Relaxed structures from a DFT study of S substituting for Si at the coincidence interface of B20 CoSi(001) with Ru(0001)

They can include metastable forms and reference structures, such as a clean host or a free molecule. Learned potentials proposed many of the starting structures, and made any amorphous part.

A periodic cell (Co60Ru60SSi59), relaxed in r2SCAN with the first 35 atoms held:
180
Lattice="8.7644 4.3822 0 -4.3822 8.7644 0 -0.4454 -0.5317 22.0139" pbc="T T T"
Ru 6.152 5.039 18.235
Ru -1.704 7.624 18.247
Ru 2.967 8.652 18.239
Ru 4.85 10.353 18.237
Ru 2.068 1.656 18.336
Ru 1.381 4.234 18.259
Ru 0.808 6.862 18.334
Ru 5.459 7.745 18.303
Ru 2.334 11.246 18.254
Ru 4.05 3.344 18.369
Ru -1.215 5.095 18.37
Ru 0.221 9.456 18.442
Ru -0.606 2.473 18.492
Ru -0.081 -0.174 18.567
Ru 3.491 5.972 18.563
Si 1.518 5.778 20.31
Si -2.846 5.906 20.283
Si 5.727 5.969 20.322
Co 2.265 7.986 20.345
Si 1.44 10.272 20.301
Co 2.367 3.61 20.377
Co -2.054 3.701 20.404
Co 6.685 3.731 20.366
Co -2.191 8.228 20.38
Si 1.256 1.531 20.461
Si 0.102 3.701 20.8
Si 4.454 8.05 20.829
Si 0.047 8.065 20.764
Si 4.497 3.641 21.019
Co -0.761 5.935 21.112
Si -4.341 8.024 21.062
Co 3.595 10.253 21.07
Co -0.853 1.538 21.203
Co 3.602 5.895 21.247
Co -0.76 10.262 21.161
Co 1.797 5.43 0.419
Co -2.597 5.486 0.4
Co 1.798 9.823 0.396
Co 1.775 1.1 0.498
Si 2.686 3.299 0.511
Co 6.173 5.479 0.454
Si -1.702 7.713 0.458
Si 2.654 7.679 0.491
Si 7.037 7.725 0.502
Si 2.682 12.071 0.468
Si -0.347 5.499 1.236
Si 4.034 9.872 1.235
Si -0.37 1.132 1.293
Co 4.929 3.245 1.344
Si 4.041 5.494 1.31
Co -3.861 7.635 1.329
Co 0.529 7.631 1.343
Si -0.334 9.864 1.259
Co 0.533 3.267 1.372
Co 4.918 7.649 1.371
Co -1.68 4.197 2.623
Co 2.706 4.18 2.634
Co 7.083 4.175 2.614
Co -1.674 8.56 2.616
Co 2.701 8.563 2.61
Si 1.833 1.944 2.691
Si -2.549 6.322 2.651
Si 1.826 6.312 2.67
Si 6.21 6.323 2.685
Si 1.834 10.69 2.658
Co -0.421 1.988 3.546
Co 3.973 1.984 3.537
Si 0.453 4.128 3.492
Si 4.844 4.118 3.489
Co -0.415 6.359 3.531
Co 3.963 6.361 3.548
Si -3.922 8.507 3.465
Si 0.46 8.503 3.475
Si 4.831 8.51 3.485
Co 3.964 10.746 3.519
Co 1.764 1.063 4.809
Co -2.618 5.442 4.803
Co 1.764 5.439 4.823
Co 6.145 5.441 4.818
Si -1.735 7.682 4.839
Co 1.766 9.824 4.806
Si -1.75 3.298 4.865
Si 2.641 3.299 4.876
Si 2.636 7.676 4.858
Si 2.633 12.062 4.855
Si -0.382 1.101 5.67
Co 0.491 3.238 5.744
Co 4.873 3.25 5.741
Si -0.382 5.485 5.678
Si 4.001 5.478 5.69
Co -3.886 7.622 5.678
Co 0.502 7.615 5.719
Co 4.877 7.62 5.736
Si -0.369 9.872 5.673
Si 4 9.871 5.664
Co -1.714 4.165 6.997
Co 2.692 4.162 7.024
Co 7.069 4.172 6.994
Si -2.577 6.328 7.041
Co -1.685 8.557 6.956
Co 2.685 8.551 6.983
Si 1.826 1.926 7.073
Si 1.799 6.299 7.112
Si 6.179 6.281 7.099
Si 1.801 10.699 7.059
Si -3.902 8.477 7.766
Si 0.428 8.468 7.848
Co -0.429 1.924 7.942
Co 3.919 1.942 7.947
Si 0.445 4.13 7.855
Si 4.822 4.092 7.92
Co 3.949 6.33 7.915
Co -0.467 6.351 7.903
Si 4.79 8.511 7.854
Co 3.92 10.765 7.9
Co -2.681 5.466 9.139
Co 1.782 9.764 9.137
Co 1.804 0.983 9.224
Si -1.824 3.315 9.245
Co 1.767 5.365 9.254
Co 6.186 5.356 9.285
Si 2.697 7.673 9.342
Si 2.598 3.221 9.545
Si 2.594 11.935 9.52
Si -1.693 7.617 9.648
Co -3.905 7.72 9.914
S -0.247 1.071 9.987
Co 4.793 3.132 10.037
Co 0.353 3.217 9.962
Si -0.584 5.377 9.989
Si 4.014 5.491 10.043
Co 0.576 7.493 9.959
Co 4.875 7.645 10.02
Si -0.291 9.664 10.05
Si 3.947 9.885 10.075
Ru -1.689 3.623 11.79
Ru 3.019 4.428 11.854
Ru -2.286 6.277 11.857
Ru 2.445 7.13 11.882
Ru 1.865 9.757 11.899
Ru 0.503 5.365 12
Ru -2.83 8.863 12.007
Ru 3.532 1.886 12.083
Ru 5.712 3.657 12.123
Ru 7.657 5.391 12.078
Ru 5.127 6.234 12.092
Ru -0.244 8.033 12.1
Ru 4.492 8.857 12.13
Ru 3.839 11.508 12.055
Ru 1.013 2.713 12.169
Ru -1.187 5.077 14.045
Ru 0.002 -0.15 14.131
Ru -0.612 2.488 14.113
Ru 4.078 3.368 14.131
Ru 3.479 5.966 14.096
Ru 0.878 6.847 14.105
Ru -1.8 7.698 14.098
Ru 2.879 8.568 14.062
Ru 0.278 9.5 14.105
Ru 4.956 10.383 14.117
Ru 2.316 11.2 14.125
Ru 2.054 1.558 14.218
Ru 1.487 4.211 14.153
Ru 6.141 5.104 14.229
Ru 5.594 7.706 14.166
Ru 3.622 1.865 16.248
Ru 5.612 3.584 16.217
Ru 0.335 5.386 16.2
Ru -2.244 6.208 16.199
Ru -0.209 8.009 16.185
Ru 4.456 8.868 16.162
Ru 1.818 9.718 16.212
Ru 3.864 11.552 16.197
Ru -1.017 1.005 16.276
Ru 0.917 2.732 16.268
Ru -1.659 3.612 16.26
Ru 3.019 4.516 16.272
Ru 4.997 6.255 16.251
Ru 2.419 7.106 16.257
Ru -2.84 8.834 16.275

A periodic cell (Co60Ru60SSi59), relaxed in r2SCAN with the first 35 atoms held:
180
Lattice="8.7644 4.3822 0 -4.3822 8.7644 0 -0.4454 -0.5317 22.0139" pbc="T T T"
Ru 6.152 5.039 18.235
Ru -1.704 7.624 18.247
Ru 2.967 8.652 18.239
Ru 4.85 10.353 18.237
Ru 2.068 1.656 18.336
Ru 1.381 4.234 18.259
Ru 0.808 6.862 18.334
Ru 5.459 7.745 18.303
Ru 2.334 11.246 18.254
Ru 4.05 3.344 18.369
Ru -1.215 5.095 18.37
Ru 0.221 9.456 18.442
Ru -0.606 2.473 18.492
Ru -0.081 -0.174 18.567
Ru 3.491 5.972 18.563
Si 1.518 5.778 20.31
Si -2.846 5.906 20.283
Si 5.727 5.969 20.322
Co 2.265 7.986 20.345
Si 1.44 10.272 20.301
Co 2.367 3.61 20.377
Co -2.054 3.701 20.404
Co 6.685 3.731 20.366
Co -2.191 8.228 20.38
Si 1.256 1.531 20.461
Si 0.102 3.701 20.8
Si 4.454 8.05 20.829
Si 0.047 8.065 20.764
Si 4.497 3.641 21.019
Co -0.761 5.935 21.112
Si -4.341 8.024 21.062
Co 3.595 10.253 21.07
Co -0.853 1.538 21.203
Co 3.602 5.895 21.247
Co -0.76 10.262 21.161
Co 1.829 5.439 0.418
Co -2.564 5.497 0.399
Co 6.204 5.486 0.449
Co 1.834 9.835 0.394
Co 1.808 1.107 0.495
Si 2.721 3.311 0.509
Si -1.692 3.358 0.503
Si -1.669 7.728 0.459
Si 2.693 7.695 0.494
Si 2.716 12.085 0.47
Si -0.304 5.519 1.233
Si 4.079 9.893 1.234
Si -0.327 1.148 1.291
Co 4.973 3.26 1.346
Si 4.087 5.514 1.308
Co 0.573 7.649 1.341
Co -3.821 7.651 1.334
Si -0.29 9.882 1.256
Co 0.576 3.281 1.369
Co 4.963 7.667 1.373
Co -1.614 4.219 2.62
Co 2.776 4.201 2.628
Co 7.151 4.195 2.617
Si -2.483 6.347 2.648
Co -1.607 8.579 2.615
Co 2.772 8.588 2.609
Si 1.899 1.965 2.68
Si 1.896 6.34 2.66
Si 6.277 6.347 2.679
Si 1.906 10.717 2.656
Co -0.35 2.01 3.536
Co 4.051 2.008 3.523
Si 4.924 4.148 3.487
Si 0.53 4.158 3.478
Co -0.341 6.389 3.519
Co 4.042 6.394 3.539
Si -3.848 8.533 3.473
Si 0.538 8.535 3.471
Si 4.913 8.545 3.488
Co 4.044 10.778 3.525
Co 1.855 1.09 4.794
Co -2.52 5.48 4.807
Co 1.87 5.476 4.803
Co 6.246 5.474 4.814
Si -1.646 7.715 4.844
Co 1.871 9.861 4.802
Si -1.654 3.334 4.862
Si 2.746 3.329 4.856
Si 2.747 7.726 4.854
Si 2.741 12.101 4.869
Si -0.275 1.139 5.677
Co 0.602 3.264 5.691
Co 4.984 3.286 5.734
Si -0.274 5.523 5.651
Si 4.119 5.525 5.679
Co -3.779 7.67 5.728
Co 0.609 7.665 5.702
Co 4.99 7.665 5.745
Si -0.263 9.914 5.657
Si 4.12 9.921 5.677
Co -1.569 8.61 6.941
Co -1.578 4.208 6.998
Co 2.831 4.189 6.991
Co 7.196 4.22 7.007
Si 1.969 6.368 7.029
Co 2.83 8.608 6.989
Si 1.934 1.951 7.068
Si 6.313 6.332 7.105
Si -2.438 6.387 7.083
Si 1.942 10.755 7.061
Si 0.61 4.149 7.75
Co -0.284 6.389 7.846
Si 0.554 8.545 7.82
Co -0.287 2.024 7.932
Co 4.047 1.989 7.917
Si 4.959 4.136 7.903
Co 4.091 6.396 7.911
Si -3.799 8.565 7.86
Si 4.97 8.575 7.88
Co 4.067 10.792 7.92
Co 1.915 5.466 9.119
Co 1.938 9.828 9.137
Co -2.366 5.506 9.207
Co 1.965 1.056 9.263
Si -1.651 3.253 9.314
Co 6.285 5.404 9.302
Si 2.714 3.288 9.434
Si 2.843 7.746 9.373
Si 2.747 12.04 9.65
S -0.215 5.554 9.836
Co 0.681 7.556 9.89
Co -3.76 7.657 9.919
Co 4.895 3.177 10.012
Co 0.51 3.511 9.993
Si 4.095 5.519 10.027
Co 5.028 7.675 10.016
Si -1.606 7.767 10.009
Si -0.134 9.73 10.027
Si -0.141 1.144 10.06
Si 4.146 9.904 10.065
Ru 2.928 4.409 11.743
Ru -1.76 3.577 11.878
Ru -2.359 6.217 11.941
Ru 2.348 7.101 11.935
Ru 1.804 9.719 11.899
Ru 3.46 1.873 12.034
Ru 0.307 5.341 12.019
Ru -2.927 8.862 12.003
Ru 3.795 11.505 12.029
Ru 0.919 2.624 12.134
Ru 7.55 5.342 12.092
Ru 5.051 6.208 12.11
Ru -0.262 7.997 12.105
Ru 4.412 8.804 12.135
Ru 5.636 3.639 12.15
Ru -0.045 -0.169 14.134
Ru -0.655 2.457 14.115
Ru 4.012 3.352 14.111
Ru 1.439 4.184 14.132
Ru -1.235 5.049 14.068
Ru 3.419 5.941 14.109
Ru 0.841 6.815 14.118
Ru -1.841 7.689 14.111
Ru 2.825 8.549 14.079
Ru 0.231 9.498 14.088
Ru 4.905 10.364 14.11
Ru 2.284 11.177 14.124
Ru 2.018 1.549 14.217
Ru 5.542 7.686 14.18
Ru 6.087 5.085 14.26
Ru 3.597 1.856 16.244
Ru 5.58 3.568 16.221
Ru 0.312 5.37 16.206
Ru -2.275 6.2 16.203
Ru -0.234 8.002 16.176
Ru 4.428 8.862 16.164
Ru 1.787 9.708 16.213
Ru 3.84 11.539 16.198
Ru 0.897 2.726 16.266
Ru -1.687 3.597 16.27
Ru 2.987 4.501 16.267
Ru 7.727 5.377 16.279
Ru 4.964 6.245 16.261
Ru 2.395 7.096 16.263
Ru -2.864 8.826 16.277

A periodic cell (Co60Ru60SSi59), relaxed in r2SCAN with the first 35 atoms held:
180
Lattice="8.7644 4.3822 0 -4.3822 8.7644 0 -0.4454 -0.5317 22.0139" pbc="T T T"
Ru 6.152 5.039 18.235
Ru -1.704 7.624 18.247
Ru 2.967 8.652 18.239
Ru 4.85 10.353 18.237
Ru 2.068 1.656 18.336
Ru 1.381 4.234 18.259
Ru 0.808 6.862 18.334
Ru 5.459 7.745 18.303
Ru 2.334 11.246 18.254
Ru 4.05 3.344 18.369
Ru -1.215 5.095 18.37
Ru 0.221 9.456 18.442
Ru -0.606 2.473 18.492
Ru -0.081 -0.174 18.567
Ru 3.491 5.972 18.563
Si 1.518 5.778 20.31
Si -2.846 5.906 20.283
Si 5.727 5.969 20.322
Co 2.265 7.986 20.345
Si 1.44 10.272 20.301
Co 2.367 3.61 20.377
Co -2.054 3.701 20.404
Co 6.685 3.731 20.366
Co -2.191 8.228 20.38
Si 1.256 1.531 20.461
Si 0.102 3.701 20.8
Si 4.454 8.05 20.829
Si 0.047 8.065 20.764
Si 4.497 3.641 21.019
Co -0.761 5.935 21.112
Si -4.341 8.024 21.062
Co 3.595 10.253 21.07
Co -0.853 1.538 21.203
Co 3.602 5.895 21.247
Co -0.76 10.262 21.161
Co -2.582 5.511 0.401
Co 1.81 5.454 0.42
Co 1.816 9.85 0.397
Co 1.788 1.123 0.498
Si 2.702 3.325 0.51
Co 6.186 5.501 0.453
Si -1.686 7.741 0.46
Si 2.676 7.707 0.491
Si 7.057 7.753 0.503
Si 2.699 12.1 0.471
Si -0.327 5.543 1.237
Si 4.057 9.917 1.236
Si -0.349 1.173 1.297
Co 4.947 3.289 1.346
Si 4.064 5.537 1.312
Co -3.845 7.679 1.336
Co 0.548 7.677 1.338
Si -0.314 9.907 1.26
Co 0.55 3.309 1.372
Co 4.938 7.693 1.369
Co 2.734 4.238 2.629
Co 7.113 4.232 2.616
Co -1.653 4.254 2.619
Si -2.52 6.383 2.648
Co -1.649 8.617 2.614
Co 2.733 8.623 2.603
Si 1.861 2.002 2.686
Si 1.857 6.373 2.661
Si 6.243 6.384 2.682
Si 1.869 10.754 2.656
Co -0.389 2.064 3.544
Co 4.005 2.061 3.526
Si 0.487 4.204 3.486
Si 4.881 4.195 3.489
Co -0.387 6.436 3.519
Co 3.998 6.437 3.538
Si -3.889 8.584 3.476
Si 0.496 8.583 3.462
Si 4.87 8.589 3.482
Co 3.999 10.828 3.523
Co 1.804 1.154 4.813
Co -2.581 5.538 4.807
Co 1.812 5.53 4.813
Co 6.186 5.535 4.819
Si -1.705 7.774 4.845
Si 2.693 7.776 4.845
Co 1.813 9.922 4.805
Si -1.707 3.39 4.866
Si 2.687 3.393 4.871
Si 2.684 12.163 4.866
Si -0.332 1.221 5.685
Co 0.543 3.359 5.74
Co 4.917 3.357 5.742
Si -0.337 5.594 5.661
Si 4.054 5.59 5.688
Co -3.847 7.749 5.73
Co 0.55 7.723 5.673
Co 4.924 7.726 5.735
Si -0.327 9.979 5.654
Si 4.054 9.991 5.674
Co -1.654 4.286 6.988
Co 2.737 4.289 7.021
Co 7.125 4.308 6.999
Si -2.536 6.445 7.049
Co -1.64 8.68 6.968
Co 2.752 8.676 6.972
Si 1.864 2.045 7.073
Si 1.867 6.438 7.063
Si 6.239 6.416 7.121
Si 1.887 10.843 7.051
Si 0.538 8.617 7.733
Co -0.364 2.105 7.928
Co 3.999 2.071 7.923
Si 4.902 4.246 7.898
Si 0.484 4.298 7.85
Co -0.393 6.514 7.863
Co 4 6.475 7.917
Si -3.889 8.649 7.878
Si 4.861 8.627 7.855
Co 3.969 10.898 7.932
Co -2.59 5.554 9.129
Co 1.939 1.163 9.232
Co 1.792 5.636 9.219
Co 1.834 9.949 9.153
Si -1.683 3.42 9.303
Si 2.62 3.5 9.328
Co 6.22 5.496 9.324
Si -1.669 7.734 9.398
Si 2.749 7.839 9.395
Si 2.695 12.144 9.754
Co 0.56 7.874 9.906
S -0.237 9.909 9.95
Si -0.165 1.271 10.049
Co 4.795 3.26 9.98
Co 0.486 3.525 10.008
Si -0.484 5.653 10.015
Co 4.967 7.745 10.009
Co -3.782 7.772 9.964
Si 3.992 5.622 10.052
Si 4.058 9.98 10.073
Ru -1.692 3.551 11.847
Ru 2.969 4.356 11.781
Ru -2.287 6.221 11.855
Ru 2.368 7.062 11.863
Ru 1.844 9.653 11.944
Ru 3.538 1.78 12.03
Ru -2.872 8.811 12.029
Ru 3.822 11.45 12.05
Ru 0.949 2.597 12.131
Ru 5.673 3.598 12.134
Ru 0.44 5.258 12.083
Ru 7.584 5.295 12.074
Ru 5.103 6.192 12.08
Ru -0.253 7.902 12.119
Ru 4.458 8.802 12.131
Ru -0.013 -0.191 14.133
Ru -0.633 2.429 14.107
Ru 4.039 3.317 14.104
Ru -1.221 5.025 14.062
Ru 3.449 5.909 14.091
Ru 0.868 6.795 14.118
Ru -1.822 7.658 14.118
Ru 2.865 8.514 14.073
Ru 0.258 9.441 14.089
Ru 4.945 10.331 14.119
Ru 2.301 11.149 14.128
Ru 2.042 1.523 14.208
Ru 1.481 4.14 14.171
Ru 6.112 5.058 14.238
Ru 5.561 7.664 14.165
Ru 3.614 1.838 16.241
Ru 5.591 3.555 16.216
Ru 0.326 5.355 16.204
Ru -2.256 6.185 16.207
Ru -0.222 7.982 16.179
Ru 4.448 8.844 16.169
Ru 1.801 9.687 16.21
Ru 3.854 11.522 16.192
Ru 0.908 2.701 16.27
Ru -1.675 3.581 16.267
Ru 3.013 4.482 16.266
Ru 7.734 5.361 16.274
Ru 4.98 6.232 16.252
Ru 2.414 7.076 16.262
Ru -2.851 8.816 16.281

A periodic cell (Co60Ru60SSi59), relaxed in r2SCAN with the first 35 atoms held:
180
Lattice="8.7644 4.3822 0 -4.3822 8.7644 0 -0.4454 -0.5317 22.0139" pbc="T T T"
Ru 6.152 5.039 18.235
Ru -1.704 7.624 18.247
Ru 2.967 8.652 18.239
Ru 4.85 10.353 18.237
Ru 2.068 1.656 18.336
Ru 1.381 4.234 18.259
Ru 0.808 6.862 18.334
Ru 5.459 7.745 18.303
Ru 2.334 11.246 18.254
Ru 4.05 3.344 18.369
Ru -1.215 5.095 18.37
Ru 0.221 9.456 18.442
Ru -0.606 2.473 18.492
Ru -0.081 -0.174 18.567
Ru 3.491 5.972 18.563
Si 1.518 5.778 20.31
Si -2.846 5.906 20.283
Si 5.727 5.969 20.322
Co 2.265 7.986 20.345
Si 1.44 10.272 20.301
Co 2.367 3.61 20.377
Co -2.054 3.701 20.404
Co 6.685 3.731 20.366
Co -2.191 8.228 20.38
Si 1.256 1.531 20.461
Si 0.102 3.701 20.8
Si 4.454 8.05 20.829
Si 0.047 8.065 20.764
Si 4.497 3.641 21.019
Co -0.761 5.935 21.112
Si -4.341 8.024 21.062
Co 3.595 10.253 21.07
Co -0.853 1.538 21.203
Co 3.602 5.895 21.247
Co -0.76 10.262 21.161
Co 1.81 5.442 0.416
Co -2.582 5.5 0.396
Co 6.186 5.49 0.447
Co 1.814 9.837 0.391
Co 1.789 1.112 0.494
Si 2.702 3.313 0.506
Si -1.687 7.729 0.455
Si 2.672 7.694 0.488
Si 7.055 7.741 0.498
Si 2.698 12.086 0.465
Si -0.328 5.523 1.231
Si 4.055 9.896 1.229
Si -0.349 1.155 1.289
Co 4.947 3.267 1.337
Si 4.062 5.517 1.305
Co -3.843 7.658 1.325
Co 0.548 7.655 1.335
Si -0.315 9.886 1.254
Co 0.552 3.29 1.364
Co 4.938 7.673 1.361
Co -1.65 4.228 2.61
Co 2.734 4.21 2.622
Co 7.113 4.204 2.603
Si -2.52 6.355 2.64
Co -1.646 8.588 2.606
Co 2.73 8.594 2.598
Si 1.864 10.722 2.647
Si 1.862 1.975 2.678
Si 1.853 6.344 2.657
Si 6.242 6.358 2.669
Co -0.387 2.031 3.529
Co 4.004 2.02 3.52
Si 0.486 4.17 3.479
Si 4.878 4.156 3.474
Co -0.385 6.401 3.517
Co 3.993 6.401 3.529
Si -3.89 8.548 3.46
Si 0.492 8.544 3.463
Si 4.867 8.551 3.473
Co 3.999 10.786 3.505
Co 1.804 1.109 4.793
Co -2.577 5.493 4.789
Co 1.805 5.484 4.806
Co 6.183 5.495 4.79
Si -1.701 7.731 4.834
Si 2.677 7.728 4.837
Co 1.804 9.873 4.79
Si 2.678 12.108 4.834
Si 2.685 3.343 4.861
Si -1.705 3.352 4.85
Si 4.051 9.933 5.649
Si -0.322 1.172 5.662
Co 0.543 3.303 5.726
Co 4.92 3.297 5.71
Si -0.341 5.548 5.663
Si 4.051 5.532 5.667
Co -3.841 7.694 5.691
Co 0.544 7.674 5.698
Co 4.921 7.674 5.711
Si -0.319 9.927 5.663
Co 7.127 4.25 6.919
Co -1.643 8.626 6.938
Co 2.744 8.609 6.947
Co -1.655 4.232 6.98
Co 2.756 4.218 7.002
Si -2.533 6.401 7.044
Si 1.869 1.978 7.07
Si 1.861 6.37 7.062
Si 6.253 6.36 7.06
Si 1.883 10.794 7.077
Si 0.498 4.222 7.824
Si 0.473 8.53 7.824
Si -3.922 8.566 7.84
Si 4.856 8.563 7.833
Co 4.004 10.778 7.842
Co -0.361 2.047 7.928
Co 3.994 2.014 7.923
Si 4.906 4.154 7.861
Co -0.421 6.438 7.879
Co 4.008 6.408 7.878
Co -2.618 5.505 9.135
Co 1.843 9.765 9.083
Co 1.92 1.021 9.21
Co 1.851 5.48 9.173
Co 6.173 5.493 9.211
Si -1.702 3.355 9.273
Si 2.755 7.723 9.339
Si 2.709 3.31 9.437
Si -1.692 7.685 9.751
Co -3.928 7.665 9.901
Co 4.917 3.212 9.998
Co 0.511 3.491 9.993
Si -0.521 5.504 9.961
Si 4.02 5.559 10.02
Co 0.622 7.566 9.956
Co 4.951 7.692 10.007
Si -0.206 9.73 10.021
Si 3.956 9.899 10.018
Si -0.073 1.338 10.096
S 7.048 3.839 10.297
Ru -1.692 3.569 11.805
Ru 2.988 4.399 11.794
Ru 1.851 9.685 11.848
Ru -2.296 6.228 11.879
Ru 2.409 7.092 11.912
Ru 0.46 5.329 12.027
Ru -2.863 8.853 11.952
Ru 3.514 1.873 12.052
Ru 7.589 5.308 12.082
Ru 5.085 6.21 12.087
Ru -0.27 8.003 12.095
Ru 4.469 8.828 12.115
Ru 3.855 11.444 12.099
Ru 0.949 2.65 12.161
Ru 5.64 3.586 12.238
Ru -1.203 5.051 14.047
Ru -0.013 -0.167 14.137
Ru -0.636 2.465 14.139
Ru 3.455 5.933 14.099
Ru 0.861 6.831 14.108
Ru -1.824 7.683 14.096
Ru 2.866 8.544 14.065
Ru 0.256 9.488 14.091
Ru 4.95 10.347 14.132
Ru 2.037 1.532 14.212
Ru 4.009 3.34 14.162
Ru 1.469 4.185 14.165
Ru 5.574 7.684 14.165
Ru 2.322 11.146 14.166
Ru 6.108 5.092 14.254
Ru 5.59 3.568 16.227
Ru 0.324 5.374 16.201
Ru -2.251 6.199 16.203
Ru -0.226 7.999 16.177
Ru 4.447 8.855 16.168
Ru 1.799 9.693 16.218
Ru 3.862 11.539 16.209
Ru 3.606 1.847 16.252
Ru 0.91 2.718 16.273
Ru -1.677 3.6 16.268
Ru 3.005 4.508 16.281
Ru 7.734 5.378 16.282
Ru 4.979 6.248 16.261
Ru 2.41 7.093 16.26
Ru -2.847 8.823 16.28

A periodic cell (Co60Ru60SSi59), relaxed in r2SCAN with the first 35 atoms held:
180
Lattice="8.7644 4.3822 0 -4.3822 8.7644 0 -0.4454 -0.5317 22.0139" pbc="T T T"
Ru 6.152 5.039 18.235
Ru -1.704 7.624 18.247
Ru 2.967 8.652 18.239
Ru 4.85 10.353 18.237
Ru 2.068 1.656 18.336
Ru 1.381 4.234 18.259
Ru 0.808 6.862 18.334
Ru 5.459 7.745 18.303
Ru 2.334 11.246 18.254
Ru 4.05 3.344 18.369
Ru -1.215 5.095 18.37
Ru 0.221 9.456 18.442
Ru -0.606 2.473 18.492
Ru -0.081 -0.174 18.567
Ru 3.491 5.972 18.563
Si 1.518 5.778 20.31
Si -2.846 5.906 20.283
Si 5.727 5.969 20.322
Co 2.265 7.986 20.345
Si 1.44 10.272 20.301
Co 2.367 3.61 20.377
Co -2.054 3.701 20.404
Co 6.685 3.731 20.366
Co -2.191 8.228 20.38
Si 1.256 1.531 20.461
Si 0.102 3.701 20.8
Si 4.454 8.05 20.829
Si 0.047 8.065 20.764
Si 4.497 3.641 21.019
Co -0.761 5.935 21.112
Si -4.341 8.024 21.062
Co 3.595 10.253 21.07
Co -0.853 1.538 21.203
Co 3.602 5.895 21.247
Co -0.76 10.262 21.161
Co 1.824 5.442 0.417
Co -2.567 5.501 0.397
Co 6.2 5.49 0.448
Co 1.829 9.839 0.392
Co 1.805 1.111 0.495
Si 2.717 3.315 0.509
Si -1.694 3.361 0.502
Si -1.672 7.732 0.458
Si 2.688 7.697 0.491
Si 2.713 12.089 0.468
Si -0.308 5.525 1.233
Si 4.075 9.899 1.231
Si -0.33 1.155 1.291
Co 4.966 3.268 1.343
Si 4.082 5.518 1.307
Co -3.824 7.659 1.331
Co 0.567 7.655 1.338
Si -0.295 9.888 1.256
Co 0.572 3.288 1.371
Co 4.958 7.673 1.367
Co -1.619 4.227 2.616
Co 2.766 4.21 2.628
Co 7.145 4.204 2.612
Si -2.487 6.358 2.643
Co -1.615 8.589 2.613
Co 2.763 8.595 2.601
Si 1.898 10.727 2.647
Si 1.892 1.975 2.683
Si 1.885 6.345 2.66
Si 6.271 6.356 2.675
Co -0.355 2.026 3.535
Co 4.038 2.023 3.524
Si 0.523 4.171 3.485
Si 4.914 4.157 3.485
Co -0.35 6.402 3.519
Co 4.032 6.398 3.533
Si -3.854 8.549 3.47
Si 0.529 8.546 3.464
Si 4.902 8.554 3.478
Co 4.036 10.793 3.511
Co 1.851 1.105 4.803
Co -2.53 5.494 4.794
Co 1.852 5.49 4.811
Co 6.233 5.487 4.805
Si -1.651 7.733 4.846
Si 2.725 7.727 4.837
Co 1.851 9.881 4.784
Si -1.663 3.347 4.854
Si 2.731 3.349 4.865
Si 2.727 12.116 4.857
Si -0.286 1.165 5.671
Co 0.593 3.295 5.722
Co 4.971 3.299 5.731
Si -0.28 5.548 5.664
Si 4.1 5.537 5.678
Co -3.795 7.694 5.716
Co 0.599 7.674 5.696
Co 4.973 7.673 5.719
Si -0.271 9.928 5.657
Si 4.108 9.943 5.653
Co 2.807 8.639 6.914
Co -1.596 4.224 6.971
Co 2.814 4.219 7.001
Co 7.185 4.239 6.992
Si -2.464 6.395 7.027
Co -1.565 8.626 6.966
Si 1.937 1.985 7.069
Si 6.295 6.349 7.091
Si 1.951 6.415 7.123
Si 1.94 10.773 7.057
Si 0.549 4.199 7.814
Si -3.816 8.6 7.842
Si 0.595 8.563 7.801
Si 4.874 8.557 7.846
Co -0.306 2.037 7.909
Co 4.071 2.005 7.911
Si 4.958 4.156 7.895
Co 4.092 6.375 7.884
Co -0.335 6.45 7.871
Co 4.044 10.838 7.928
Co -2.482 5.48 9.081
Co 2.009 1.073 9.225
Co 1.876 5.389 9.155
Co 1.957 9.833 9.159
Si -1.636 3.322 9.277
Co 6.301 5.425 9.293
Si 2.729 3.285 9.432
Si -1.504 7.695 9.575
Si 2.78 12.071 9.644
Si -0.408 5.497 9.941
Co 0.809 7.588 9.881
Co -3.67 7.781 9.923
Si -0.123 1.178 10.049
Co 4.913 3.189 10.01
Co 0.526 3.418 10.009
Si 4.089 5.502 9.976
Co 5.008 7.675 9.966
Si -0.148 9.735 10.025
Si 4.34 10.098 10.096
S 2.866 8.215 10.259
Ru 2.953 4.414 11.741
Ru -1.753 3.571 11.825
Ru -2.28 6.239 11.794
Ru 1.763 9.73 11.907
Ru 3.468 1.863 12.04
Ru -0.312 7.98 12.045
Ru -2.898 8.848 12.023
Ru 3.792 11.513 12.008
Ru 0.417 5.316 12.059
Ru 7.558 5.343 12.082
Ru 5.061 6.198 12.086
Ru 2.33 7.002 12.079
Ru 4.423 8.81 12.098
Ru 0.928 2.624 12.154
Ru 5.652 3.627 12.154
Ru -1.24 5.043 14.047
Ru -0.032 -0.171 14.129
Ru -0.655 2.455 14.111
Ru 4.026 3.336 14.122
Ru 3.459 5.913 14.141
Ru 0.797 6.836 14.145
Ru -1.833 7.676 14.097
Ru 2.841 8.552 14.123
Ru 0.226 9.465 14.071
Ru 4.926 10.355 14.094
Ru 2.293 11.17 14.125
Ru 2.026 1.546 14.227
Ru 1.457 4.167 14.167
Ru 5.543 7.682 14.16
Ru 6.094 5.085 14.255
Ru 3.606 1.848 16.245
Ru 5.588 3.567 16.22
Ru 0.307 5.367 16.202
Ru -2.268 6.196 16.197
Ru -0.245 8.007 16.198
Ru 4.443 8.861 16.166
Ru 1.783 9.707 16.216
Ru 3.849 11.532 16.192
Ru 0.895 2.718 16.273
Ru -1.688 3.596 16.265
Ru 3 4.49 16.274
Ru 7.728 5.372 16.276
Ru 4.977 6.245 16.266
Ru 2.399 7.086 16.274
Ru -2.863 8.821 16.281
